Relaxed structures from a DFT study of Au on Sn's site in Zn2SnO4 (P4122)

They can include metastable forms and reference structures, such as a clean host or a free molecule. Learned potentials proposed many of the starting structures, and made any amorphous part.

A periodic cell (AuO64Sn15Zn32, charge -1), relaxed in HSE06:
112
Lattice="6.133 6.133 -8.6148 6.133 -6.133 -8.6148 -6.133 6.133 -8.6148" pbc="T T T"
Zn 4.774 6.148 -23.696
O 4.577 3.242 -21.666
O 4.571 6.075 -21.593
Zn 6.127 4.739 -21.53
O 7.702 3.198 -21.424
O 2.945 4.542 -19.498
Sn 7.551 3.064 -19.365
O 6.184 4.554 -19.394
O 6.173 1.578 -19.327
O 9.04 1.582 -19.279
O 2.939 7.725 -19.285
Zn 4.548 4.551 -18.28
O 1.622 2.89 -17.364
O 1.624 0.093 -17.329
O 7.694 0.083 -17.269
Zn 0.031 1.383 -17.257
O 7.706 2.923 -17.308
O 1.581 6.204 -17.278
O 1.595 9.084 -17.324
O 10.705 0.082 -17.184
Zn 6.102 1.383 -17.193
Sn 9.201 1.441 -17.225
Au 3.066 1.465 -17.218
O 4.549 6.205 -17.173
Sn 3.064 7.586 -17.228
O 4.509 0.093 -17.125
O 4.511 2.892 -17.091
Zn 1.583 4.549 -16.173
Zn 7.664 4.571 -16.137
O 9.356 1.582 -15.172
O 3.194 7.727 -15.17
O -0.041 1.578 -15.125
O 6.084 1.578 -15.111
Sn -1.42 3.062 -15.089
O -0.053 4.553 -15.057
Zn -1.361 6.131 -15.095
Zn 4.743 6.126 -15.068
O -0.066 7.72 -15.142
Sn -1.429 9.223 -15.103
O -0.055 10.711 -15.055
O 9.344 -1.56 -15.004
O 6.016 -1.532 -15.038
Zn 4.664 0.051 -15.013
Sn 4.657 3.027 -15.003
O 3.185 4.542 -14.956
O 6.02 4.539 -15.045
O 3.18 -1.581 -14.942
O 3.335 1.561 -14.689
Zn 7.699 1.563 -14.003
Zn 1.553 7.695 -13.996
Zn 1.567 1.558 -13.946
O 4.526 -2.94 -13.006
O -1.572 3.197 -13.03
O -1.548 6.038 -13.021
O 4.538 6.089 -12.974
O 7.662 -2.843 -12.921
Sn 3.061 -1.445 -12.88
Zn 6.148 -1.373 -12.924
Sn 9.205 -1.423 -12.942
O 7.727 -0.044 -12.863
O 4.602 3.289 -12.917
Zn 0.004 4.737 -12.922
Sn 3.061 4.71 -12.898
Zn 6.116 4.758 -12.915
O 1.561 6.075 -12.859
O 1.548 -0.095 -12.816
O 4.587 -0.126 -12.848
O 1.555 3.242 -12.784
O 7.738 3.194 -12.829
Zn 4.568 1.573 -11.851
Zn -1.569 7.69 -11.89
Zn -1.553 1.562 -11.842
Zn 4.564 7.696 -11.833
O -3.338 7.695 -11.147
O -3.182 4.551 -10.896
Sn 7.603 -3.105 -10.835
O 2.918 -1.601 -10.824
O 6.243 -1.592 -10.793
Zn 7.521 -0.007 -10.768
Sn 7.587 3.082 -10.772
O 0.053 4.577 -10.782
O 2.92 4.572 -10.835
O 6.249 4.599 -10.8
Zn 1.355 6.147 -10.756
O 6.179 -4.556 -10.726
Zn 1.359 -0.002 -10.742
O 0.064 1.587 -10.694
O 2.916 1.604 -10.663
O 6.217 1.587 -10.716
Sn 1.427 3.088 -10.733
Zn 4.6 -1.561 -9.7
Zn -1.59 4.618 -9.672
Zn 4.602 4.597 -9.707
O 1.58 2.941 -8.68
O 1.569 0.078 -8.647
O 4.562 0.08 -8.574
Zn -0.008 1.391 -8.592
Sn 3.065 1.447 -8.611
Zn 6.14 1.391 -8.629
O 4.558 -3.208 -8.53
O -1.597 2.95 -8.511
O 4.551 2.94 -8.541
Zn -4.545 4.62 -7.549
Zn 1.529 4.598 -7.515
O 3.215 1.604 -6.558
O -0.086 1.588 -6.507
O 3.213 -1.603 -6.398
Sn -1.454 3.085 -6.447
Zn 1.564 1.573 -5.37
O 1.544 -0.127 -4.375
Sn 3.072 -1.444 -4.342
Zn 1.465 0.051 -2.209

A periodic cell (AuO64Sn15Zn32, charge -3), relaxed in HSE06:
112
Lattice="6.133 6.133 -8.6148 6.133 -6.133 -8.6148 -6.133 6.133 -8.6148" pbc="T T T"
Zn 4.753 6.145 -23.697
O 6.048 4.556 -23.603
O 4.547 3.222 -21.629
O 4.548 6.064 -21.579
Zn 6.132 4.768 -21.532
O 7.724 3.213 -21.442
Zn 4.568 7.69 -20.463
O 2.929 4.585 -19.461
O 6.23 4.592 -19.459
O 6.282 1.588 -19.407
Sn 7.594 3.092 -19.372
O 9.087 1.609 -19.294
O 2.927 7.686 -19.284
Zn 4.59 4.565 -18.296
Au 3.668 0.81 -18.103
O 7.763 0.112 -17.289
O 1.387 3.049 -17.331
O 7.788 2.961 -17.328
O 1.549 6.217 -17.266
O 1.566 9.019 -17.326
Zn 6.129 1.445 -17.189
Sn 9.264 1.47 -17.241
O 4.56 6.221 -17.178
Sn 3.053 7.557 -17.219
O 10.716 0.095 -17.149
Zn 0.278 1.397 -17.088
O 4.865 3.088 -17.131
Zn 1.533 4.553 -16.169
Zn 1.54 10.724 -16.174
Zn 7.631 4.563 -16.132
O 9.354 1.592 -15.164
Sn 4.616 3.04 -15.167
O 3.195 7.722 -15.163
Zn 4.629 0.084 -15.062
O -0.071 1.587 -15.056
O 6.078 1.596 -15.094
Sn -1.44 3.079 -15.074
Zn -1.406 6.142 -15.063
Zn 4.753 6.124 -15.073
O -0.089 7.72 -15.104
Sn -1.459 9.217 -15.065
O 6.082 -1.604 -14.956
O 9.32 -1.572 -14.971
O 3.271 1.572 -15.007
O -0.091 4.586 -14.996
O 3.174 4.585 -14.991
O 6.038 4.568 -14.993
Zn 1.636 1.566 -14.036
Zn 7.681 1.56 -14.022
Zn 1.559 7.699 -13.987
O 4.517 -2.935 -13.018
O -1.588 3.2 -13.015
O 4.545 3.231 -13.023
Zn 6.112 4.695 -12.958
O -1.579 6.051 -12.987
O 4.544 6.077 -12.979
Sn 3.065 -1.435 -12.925
Zn 6.141 -1.369 -12.927
Sn 9.179 -1.442 -12.901
O 1.577 -0.062 -12.86
O 4.56 -0.083 -12.939
O 7.723 -0.039 -12.865
Sn 3.075 4.693 -12.932
Zn 0.005 4.757 -12.922
O 1.581 6.067 -12.873
O 7.664 -2.863 -12.832
O 1.589 3.216 -12.821
O 7.721 3.176 -12.839
Zn 4.58 1.586 -11.893
Zn -1.529 7.692 -11.867
O -3.382 7.782 -11.069
O 2.941 -1.562 -10.859
O -3.168 4.419 -10.892
O 6.161 4.501 -10.886
O 2.946 4.564 -10.856
O 6.177 -1.518 -10.846
Zn 1.393 0.018 -10.774
Zn 7.519 0.003 -10.767
Sn 1.466 3.077 -10.773
Sn 7.566 3.053 -10.775
O 0.103 4.556 -10.85
O 6.145 -4.521 -10.737
Sn 7.536 -3.039 -10.695
O 0.076 1.593 -10.718
O 2.937 1.594 -10.661
O 6.189 1.569 -10.723
Zn 1.405 6.149 -10.748
Zn 4.597 -1.542 -9.682
Zn -1.508 4.494 -9.71
Zn 4.618 4.636 -9.673
O -4.785 5.985 -8.78
O 1.568 0.087 -8.654
O 1.578 2.958 -8.705
Zn -0.008 1.389 -8.604
Zn 6.125 1.398 -8.608
Sn 3.051 1.466 -8.594
O 4.53 -3.139 -8.495
O 4.545 0.098 -8.546
O -1.58 2.883 -8.515
O 4.54 2.95 -8.511
O -1.188 5.889 -8.359
Zn 1.5 4.649 -7.527
O -0.077 1.578 -6.493
O 3.181 1.604 -6.535
Sn -1.441 3.086 -6.458
O 3.183 -1.579 -6.357
O -2.966 4.514 -6.358
Zn 1.53 1.582 -5.298
Sn 3.048 -1.445 -4.298
O 1.536 -0.109 -4.271
Zn -1.555 1.564 -3.241
Zn 1.265 0.022 -2.128

A periodic cell (AuO64Sn15Zn32, charge -2, net moment 1 μB), relaxed in HSE06:
112
Lattice="6.133 6.133 -8.6148 6.133 -6.133 -8.6148 -6.133 6.133 -8.6148" pbc="T T T"
Zn 4.776 6.142 -23.706
O 4.572 3.23 -21.665
O 4.569 6.067 -21.598
Zn 6.132 4.738 -21.538
O 7.714 3.196 -21.436
O 2.954 4.548 -19.493
O 6.193 1.575 -19.356
Sn 7.563 3.063 -19.376
O 6.204 4.561 -19.426
O 9.052 1.584 -19.289
O 2.945 7.718 -19.294
Zn 4.575 4.54 -18.276
O 1.505 2.96 -17.37
O 7.705 0.086 -17.286
Zn 0.064 1.383 -17.25
O 7.735 2.94 -17.326
O 1.58 6.204 -17.288
O 1.591 9.049 -17.337
O 10.694 0.083 -17.183
Au 3.061 1.412 -17.227
Zn 6.063 1.391 -17.233
Sn 9.201 1.446 -17.231
O 4.563 6.209 -17.183
Sn 3.071 7.572 -17.236
O 4.641 -0.014 -17.115
O 4.652 2.973 -17.09
Zn 1.573 4.536 -16.193
Zn 7.667 4.567 -16.143
O 9.361 1.582 -15.175
O 3.195 7.718 -15.178
Zn 4.68 0.044 -15.07
O -0.048 1.574 -15.108
O 6.105 1.576 -15.11
Sn 4.683 3.033 -15.051
Sn -1.415 3.062 -15.092
Zn -1.368 6.129 -15.095
Zn 4.751 6.12 -15.081
O -0.068 7.713 -15.143
Sn -1.437 9.214 -15.098
O 3.179 -1.605 -14.963
O 6.041 -1.562 -15.02
O 9.34 -1.569 -15.004
O -0.056 4.561 -15.043
O 3.194 4.551 -14.974
O 6.05 4.559 -15.022
O -0.066 10.693 -15.034
O 3.358 1.568 -14.706
Zn 1.588 1.554 -13.982
Zn 7.705 1.558 -14.01
Zn 1.557 7.692 -14.002
O 4.523 -2.947 -13.02
O -1.573 3.195 -13.032
O -1.548 6.037 -13.018
O 4.539 6.09 -12.984
O 7.674 -2.854 -12.903
Sn 3.071 -1.443 -12.907
Zn 6.152 -1.38 -12.929
Sn 9.203 -1.435 -12.936
O 4.591 -0.127 -12.877
O 7.736 -0.048 -12.87
O 4.608 3.288 -12.947
Zn 0.013 4.743 -12.931
Sn 3.073 4.702 -12.917
Zn 6.122 4.762 -12.918
O 1.574 6.072 -12.87
O 1.559 -0.095 -12.838
O 1.574 3.233 -12.807
O 7.753 3.185 -12.834
Zn -1.547 1.557 -11.855
Zn 4.581 1.573 -11.893
Zn -1.574 7.688 -11.879
O -3.333 7.693 -11.132
O -3.171 4.53 -10.893
Sn 7.606 -3.105 -10.799
O 2.93 -1.598 -10.845
O 6.233 -1.583 -10.832
Zn 1.379 -0.003 -10.762
Zn 7.524 -0.015 -10.774
Sn 1.446 3.082 -10.758
Sn 7.587 3.074 -10.782
O 0.075 4.563 -10.821
O 2.935 4.565 -10.849
O 6.233 4.57 -10.834
Zn 1.375 6.141 -10.76
O 6.178 -4.558 -10.744
O 0.078 1.582 -10.712
O 2.931 1.597 -10.678
O 6.217 1.577 -10.732
Zn 4.615 -1.57 -9.712
Zn -1.557 4.598 -9.678
Zn 4.617 4.608 -9.71
O 1.578 0.078 -8.661
O 1.59 2.939 -8.701
O -4.661 6.104 -8.738
O 4.567 0.076 -8.582
Zn 0 1.39 -8.605
Sn 3.072 1.445 -8.623
Zn 6.143 1.389 -8.636
O 4.546 -3.2 -8.528
O -1.581 2.919 -8.521
O 4.554 2.937 -8.541
Zn -4.57 4.592 -7.559
Zn 1.526 4.608 -7.531
O 3.212 1.595 -6.565
O -0.075 1.58 -6.51
Sn -1.446 3.075 -6.459
O 3.217 -1.599 -6.395
Zn 1.561 1.572 -5.353
O 1.555 -0.125 -4.359
Sn 3.073 -1.445 -4.336
Zn -1.558 1.56 -3.227
Zn 1.473 0.037 -2.163

A periodic cell (AuO64Sn15Zn32, charge +1), relaxed in DD-RSH-CAM:
112
Lattice="6.133 6.133 -8.6148 6.133 -6.133 -8.6148 -6.133 6.133 -8.6148" pbc="T T T"
Zn 4.727 6.129 -23.691
O 4.544 3.194 -21.64
O 4.552 6.036 -21.584
Zn 6.135 4.734 -21.541
O 7.728 3.201 -21.434
Zn 4.58 7.68 -20.464
O 2.926 4.521 -19.49
Sn 7.59 3.068 -19.385
O 6.223 4.551 -19.431
O 6.23 1.578 -19.324
O 9.066 1.591 -19.279
O 2.924 7.727 -19.281
O 2.938 1.566 -19.204
Zn 4.576 4.624 -18.345
O 7.705 0.089 -17.277
O 1.646 0.156 -17.284
O 1.633 2.9 -17.324
O 7.719 2.927 -17.335
O 1.583 6.226 -17.278
O 1.597 9.082 -17.335
O 10.691 0.088 -17.186
O 4.484 0.155 -17.18
Zn 6.149 1.402 -17.23
Sn 9.198 1.447 -17.232
Au 3.066 1.511 -17.231
O 4.547 6.226 -17.187
Sn 3.065 7.597 -17.232
O 4.498 2.901 -17.14
Zn 1.555 4.624 -16.12
O 3.191 1.567 -15.259
O 9.33 1.591 -15.185
O 3.206 7.727 -15.183
Zn 4.733 -0.005 -15.064
O -0.099 1.578 -15.14
O 6.03 1.575 -15.138
Sn -1.46 3.068 -15.079
Sn 4.69 3.067 -15.07
Zn -1.4 6.136 -15.08
Zn 4.735 6.138 -15.08
O -0.087 7.711 -15.126
Sn -1.445 9.199 -15.081
O 3.212 -1.588 -14.969
O 9.339 -1.597 -14.972
O 3.205 4.522 -14.975
O 6.036 4.55 -15.048
O -0.093 4.551 -15.033
O -0.083 10.693 -15.04
Zn 1.497 1.543 -13.99
Zn 7.68 1.543 -13.999
Zn 1.55 7.68 -14
O 4.551 -2.927 -13.027
O 4.548 -0.085 -12.978
O -1.597 3.201 -13.031
O 4.524 3.18 -13.039
O -1.584 6.042 -12.966
O 4.555 6.031 -12.975
Sn 3.067 -1.455 -12.919
Sn 9.201 -1.459 -12.928
Zn 6.128 -1.393 -12.925
O 1.581 -0.091 -12.883
O 7.709 -0.103 -12.874
Zn -0.005 4.735 -12.923
Sn 3.063 4.674 -12.922
Zn 6.135 4.741 -12.924
O 1.579 6.035 -12.88
O 7.739 -2.953 -12.811
O 1.586 3.195 -12.824
O 7.713 3.206 -12.823
Zn -1.5 7.675 -11.858
Zn 4.577 1.541 -11.831
Zn 4.584 7.676 -11.85
O 2.93 -1.591 -10.874
O -3.214 4.546 -10.88
O 2.923 4.536 -10.877
Sn 7.574 -3.065 -10.78
O 6.227 -1.583 -10.801
Zn 1.397 0.003 -10.77
Zn 7.527 0.005 -10.77
Sn 1.442 3.065 -10.768
Sn 7.577 3.066 -10.771
O 0.08 4.559 -10.809
O 6.226 4.563 -10.808
Zn 1.404 6.129 -10.773
O 6.234 -4.557 -10.711
O 0.085 1.578 -10.724
O 2.924 1.593 -10.666
O 6.221 1.579 -10.718
Zn 4.575 -1.542 -9.685
Zn -1.578 4.574 -9.722
Zn 4.576 4.576 -9.692
O 1.579 0.092 -8.667
O 1.59 2.93 -8.721
Zn 6.114 -4.732 -8.619
O 4.551 0.092 -8.567
Zn 0.001 1.396 -8.619
Zn 6.129 1.396 -8.615
Sn 3.065 1.453 -8.618
O 4.545 -3.206 -8.515
O -1.6 2.949 -8.514
O 4.54 2.93 -8.513
Zn 1.555 -1.543 -7.549
Zn -4.557 4.574 -7.513
Zn 1.554 4.576 -7.543
O 3.207 1.593 -6.569
O -0.091 1.579 -6.517
Sn -1.447 3.065 -6.464
O 3.2 -1.591 -6.361
O -0.096 4.563 -6.427
Zn 1.554 1.541 -5.403
Sn 3.063 -1.455 -4.315
O 1.583 -0.085 -4.257
Zn 1.398 -0.006 -2.17

A periodic cell (AuO64Sn15Zn32, net moment 1 μB), relaxed in DD-RSH-CAM:
112
Lattice="6.133 6.133 -8.6148 6.133 -6.133 -8.6148 -6.133 6.133 -8.6148" pbc="T T T"
Zn 4.747 6.14 -23.692
O 4.554 3.219 -21.66
O 4.558 6.045 -21.587
Zn 6.134 4.733 -21.535
O 7.72 3.201 -21.423
O 2.935 4.535 -19.498
Sn 7.578 3.067 -19.376
O 6.215 4.55 -19.415
O 6.214 1.584 -19.328
O 9.056 1.591 -19.274
O 2.934 7.731 -19.276
Zn 4.567 4.589 -18.311
O 1.622 0.119 -17.306
O 7.707 0.096 -17.271
O 1.616 2.907 -17.348
O 7.721 2.928 -17.33
O 1.588 6.227 -17.277
O 1.601 9.079 -17.336
O 10.693 0.096 -17.185
Zn 6.126 1.399 -17.216
Au 3.065 1.484 -17.234
Sn 9.2 1.452 -17.228
O 4.545 6.226 -17.179
Sn 3.067 7.596 -17.228
O 4.511 0.12 -17.149
O 4.516 2.906 -17.106
Zn 7.676 4.583 -16.152
Zn 1.566 4.591 -16.144
O 9.343 1.591 -15.182
O 3.201 7.73 -15.18
O -0.08 1.584 -15.128
O 6.051 1.581 -15.121
Sn -1.444 3.066 -15.08
Zn -1.386 6.135 -15.084
Zn 4.733 6.132 -15.073
O -0.086 7.72 -15.132
Sn -1.442 9.211 -15.09
O 6.024 -1.559 -15.034
O 9.342 -1.582 -14.98
Zn 4.698 0.023 -15.041
O 3.249 1.573 -15.003
Sn 4.673 3.052 -15.039
O 3.199 4.535 -14.959
O 6.026 4.545 -15.04
O -0.082 4.55 -15.041
O -0.078 10.698 -15.045
O 3.197 -1.591 -14.949
Zn 1.54 1.55 -13.969
Zn 7.686 1.552 -13.999
Zn 1.548 7.684 -13.996
O 4.536 -2.929 -13.024
O -1.587 3.201 -13.033
O 4.555 3.226 -12.99
O -1.571 6.034 -12.992
O 4.547 6.049 -12.97
O 7.712 -2.907 -12.85
Sn 3.063 -1.454 -12.899
Zn 6.138 -1.39 -12.922
Sn 9.202 -1.445 -12.932
O 4.558 -0.105 -12.925
O 7.72 -0.084 -12.872
Zn 0.001 4.733 -12.921
Sn 3.066 4.687 -12.91
Zn 6.129 4.743 -12.919
O 1.577 6.045 -12.869
O 1.572 -0.098 -12.849
O 1.581 3.219 -12.796
O 7.73 3.204 -12.817
Zn -1.537 7.683 -11.873
Zn -1.547 1.552 -11.845
Zn 4.582 1.553 -11.832
O 2.928 -1.598 -10.855
O -3.196 4.542 -10.892
O 2.925 4.551 -10.862
Sn 7.595 -3.084 -10.8
O 6.242 -1.589 -10.801
Zn 1.387 0.001 -10.757
Zn 7.535 -0.001 -10.768
Sn 1.442 3.078 -10.751
Sn 7.588 3.074 -10.769
O 0.078 4.565 -10.796
O 6.243 4.574 -10.807
Zn 1.387 6.14 -10.764
O -3.248 7.705 -10.843
O 6.215 -4.552 -10.72
O 0.087 1.587 -10.709
O 2.924 1.602 -10.657
O 6.231 1.585 -10.714
Zn 4.592 -1.55 -9.689
Zn -1.578 4.6 -9.692
Zn 4.592 4.59 -9.696
O 1.58 0.096 -8.656
O 1.591 2.934 -8.709
Zn 6.141 -4.734 -8.625
O 4.554 0.096 -8.57
Zn -0.003 1.398 -8.608
Zn 6.136 1.398 -8.619
Sn 3.067 1.456 -8.613
O 4.547 -3.205 -8.511
O -1.6 2.947 -8.505
O 4.543 2.935 -8.518
Zn -4.555 4.599 -7.534
Zn 1.541 4.59 -7.531
O 3.21 1.602 -6.568
O -0.097 1.585 -6.513
Sn -1.454 3.074 -6.457
O 3.207 -1.598 -6.371
Zn 1.551 1.554 -5.394
Sn 3.07 -1.454 -4.327
O 1.576 -0.104 -4.301
Zn -1.552 1.553 -3.228
Zn 1.436 0.023 -2.185

A periodic cell (AuO64Sn15Zn32, charge -1), relaxed in DD-RSH-CAM:
112
Lattice="6.133 6.133 -8.6148 6.133 -6.133 -8.6148 -6.133 6.133 -8.6148" pbc="T T T"
Zn 4.764 6.149 -23.698
O 4.567 3.244 -21.68
O 4.564 6.058 -21.592
Zn 6.126 4.728 -21.53
O 7.711 3.199 -21.41
O 2.945 4.534 -19.51
Sn 7.556 3.061 -19.362
O 6.201 4.548 -19.394
O 6.187 1.583 -19.328
O 9.04 1.591 -19.269
O 2.94 7.736 -19.272
Zn 4.553 4.558 -18.282
O 1.627 2.893 -17.38
O 1.624 0.105 -17.334
O 7.698 0.102 -17.266
Zn 0.033 1.397 -17.259
O 7.716 2.924 -17.319
O 1.587 6.221 -17.278
O 1.605 9.081 -17.338
O 10.699 0.102 -17.187
Zn 6.099 1.398 -17.191
Sn 9.199 1.449 -17.226
Au 3.066 1.467 -17.223
O 4.543 6.222 -17.174
Sn 3.065 7.591 -17.226
O 4.508 0.104 -17.119
O 4.504 2.894 -17.073
Zn 1.578 4.557 -16.17
Zn 7.659 4.577 -16.137
O 9.357 1.59 -15.183
O 3.192 7.736 -15.18
O -0.056 1.584 -15.124
O 6.071 1.586 -15.108
Sn -1.426 3.06 -15.09
O -0.07 4.547 -15.058
Zn -1.373 6.132 -15.095
Zn 4.731 6.126 -15.069
O -0.083 7.727 -15.141
Sn -1.438 9.223 -15.102
O -0.071 10.705 -15.057
O 9.345 -1.568 -14.993
O 6.001 -1.542 -15.035
Zn 4.655 0.053 -15.009
Sn 4.652 3.027 -15.002
O 6.005 4.535 -15.042
O 3.181 -1.591 -14.932
O 3.186 4.534 -14.941
O 3.333 1.57 -14.694
Zn 7.695 1.557 -14.001
Zn 1.545 7.69 -13.994
Zn 1.566 1.551 -13.938
O 4.515 -2.941 -13.019
O -1.58 3.199 -13.042
O -1.556 6.018 -13.022
O 4.532 6.072 -12.973
O 7.671 -2.842 -12.908
Sn 3.061 -1.453 -12.88
Zn 6.148 -1.385 -12.924
Sn 9.204 -1.431 -12.942
O 4.579 -0.142 -12.852
O 7.733 -0.061 -12.865
O 4.593 3.291 -12.93
Zn 0.005 4.727 -12.922
Sn 3.06 4.702 -12.894
Zn 6.117 4.747 -12.914
O 1.567 6.058 -12.86
O 1.554 -0.115 -12.814
O 1.563 3.244 -12.772
O 7.749 3.192 -12.818
Zn 4.574 1.566 -11.853
Zn -1.568 7.684 -11.899
Zn -1.547 1.557 -11.843
Zn 4.569 7.69 -11.836
O -3.336 7.704 -11.143
O -3.182 4.542 -10.904
Sn 7.611 -3.105 -10.836
O 2.916 -1.613 -10.836
O 6.259 -1.598 -10.795
Zn 7.533 -0.007 -10.768
Sn 7.593 3.082 -10.774
O 0.07 4.571 -10.78
O 2.919 4.565 -10.843
O 6.263 4.591 -10.802
Zn 1.366 6.149 -10.755
O 6.193 -4.547 -10.729
Zn 1.372 -0.001 -10.741
O 0.082 1.594 -10.696
O 2.917 1.613 -10.652
O 6.234 1.593 -10.716
Sn 1.437 3.09 -10.735
Zn 4.605 -1.556 -9.7
Zn -1.584 4.621 -9.673
Zn 4.607 4.604 -9.705
O 1.588 2.939 -8.694
O 1.575 0.097 -8.646
O 4.556 0.098 -8.576
Zn -0.008 1.402 -8.592
Zn 6.139 1.403 -8.63
Sn 3.066 1.455 -8.611
O 4.548 -3.208 -8.519
O -1.607 2.947 -8.499
O 4.543 2.939 -8.528
Zn -4.551 4.622 -7.55
Zn 1.524 4.604 -7.517
O 3.215 1.613 -6.57
O -0.102 1.593 -6.506
O 3.215 -1.613 -6.386
Sn -1.462 3.082 -6.448
Zn 1.558 1.567 -5.369
O 1.552 -0.142 -4.371
Sn 3.07 -1.453 -4.342
Zn 1.474 0.053 -2.214

A periodic cell (AuO64Sn15Zn32, charge -2, net moment 1 μB), relaxed in DD-RSH-CAM:
112
Lattice="6.133 6.133 -8.6148 6.133 -6.133 -8.6148 -6.133 6.133 -8.6148" pbc="T T T"
Zn 4.765 6.142 -23.708
O 4.564 3.23 -21.677
O 4.564 6.05 -21.596
Zn 6.132 4.726 -21.539
O 7.721 3.197 -21.425
O 2.952 4.545 -19.504
O 6.208 1.58 -19.358
Sn 7.571 3.062 -19.375
O 6.222 4.555 -19.425
O 9.051 1.592 -19.281
O 2.946 7.724 -19.284
Zn 4.583 4.546 -18.276
O 1.493 2.972 -17.391
O 7.716 0.102 -17.283
O 7.742 2.94 -17.336
O 1.585 6.222 -17.287
O 1.601 9.048 -17.347
O 10.688 0.102 -17.185
Zn 0.068 1.396 -17.249
Au 3.061 1.423 -17.227
Zn 6.071 1.397 -17.224
Sn 9.203 1.458 -17.234
O 4.557 6.224 -17.182
Sn 3.072 7.58 -17.235
O 4.652 -0.006 -17.116
O 4.649 2.977 -17.078
Zn 1.563 4.542 -16.193
Zn 7.661 4.572 -16.142
O 9.361 1.589 -15.187
O 3.195 7.724 -15.187
Zn 4.673 0.045 -15.069
O -0.064 1.58 -15.111
O 6.092 1.582 -15.105
Sn -1.426 3.062 -15.093
Zn -1.378 6.129 -15.091
Zn 4.74 6.12 -15.078
O -0.085 7.719 -15.14
Sn -1.444 9.214 -15.097
O 3.182 -1.612 -14.954
O 6.029 -1.574 -15.017
O 9.341 -1.577 -14.992
Sn 4.675 3.033 -15.05
O 3.193 4.544 -14.961
O -0.075 4.555 -15.042
O 6.035 4.553 -15.017
O -0.082 10.689 -15.037
O 3.349 1.578 -14.728
Zn 1.586 1.548 -13.974
Zn 7.702 1.554 -14.009
Zn 1.552 7.685 -14
O 4.511 -2.95 -13.033
O -1.578 3.195 -13.043
O 4.597 3.282 -12.959
O -1.556 6.021 -13.015
O 4.536 6.07 -12.981
O 7.682 -2.852 -12.896
Sn 3.07 -1.453 -12.906
Zn 6.154 -1.386 -12.936
Sn 9.205 -1.445 -12.934
O 4.581 -0.139 -12.891
O 7.743 -0.064 -12.874
Zn 0.012 4.729 -12.928
Sn 3.073 4.693 -12.914
Zn 6.126 4.743 -12.92
O 1.58 6.053 -12.871
O 1.566 -0.112 -12.838
O 1.583 3.231 -12.795
O 7.76 3.185 -12.823
Zn -1.54 1.55 -11.854
Zn 4.59 1.564 -11.888
Zn -1.577 7.682 -11.877
Zn 4.577 7.688 -11.847
O -3.332 7.706 -11.113
O 2.93 -1.606 -10.857
O -3.168 4.519 -10.901
O 2.937 4.557 -10.859
O 6.187 -4.549 -10.752
Sn 7.607 -3.102 -10.807
O 6.244 -1.582 -10.842
Zn 1.392 -0.006 -10.761
Zn 7.538 -0.015 -10.777
Sn 1.457 3.082 -10.757
Sn 7.598 3.074 -10.781
O 0.094 4.556 -10.818
O 6.248 4.559 -10.837
Zn 1.382 6.142 -10.76
O 0.098 1.588 -10.715
O 2.933 1.604 -10.666
O 6.236 1.583 -10.732
Zn 4.621 -1.562 -9.713
Zn -1.548 4.604 -9.676
Zn 4.623 4.613 -9.709
O 1.583 0.095 -8.658
O 1.598 2.937 -8.711
O -4.659 6.116 -8.745
O 4.562 0.093 -8.581
Zn -0.001 1.402 -8.605
Zn 6.144 1.4 -8.636
Sn 3.073 1.453 -8.62
O 4.535 -3.195 -8.518
O -1.586 2.916 -8.509
O 4.546 2.937 -8.528
Zn -4.575 4.6 -7.563
Zn 1.521 4.613 -7.531
O 3.212 1.603 -6.574
O -0.092 1.583 -6.508
Sn -1.455 3.072 -6.46
O 3.216 -1.608 -6.381
Zn 1.554 1.565 -5.351
O 1.565 -0.139 -4.35
Sn 3.074 -1.454 -4.333
Zn 1.466 0.044 -2.171
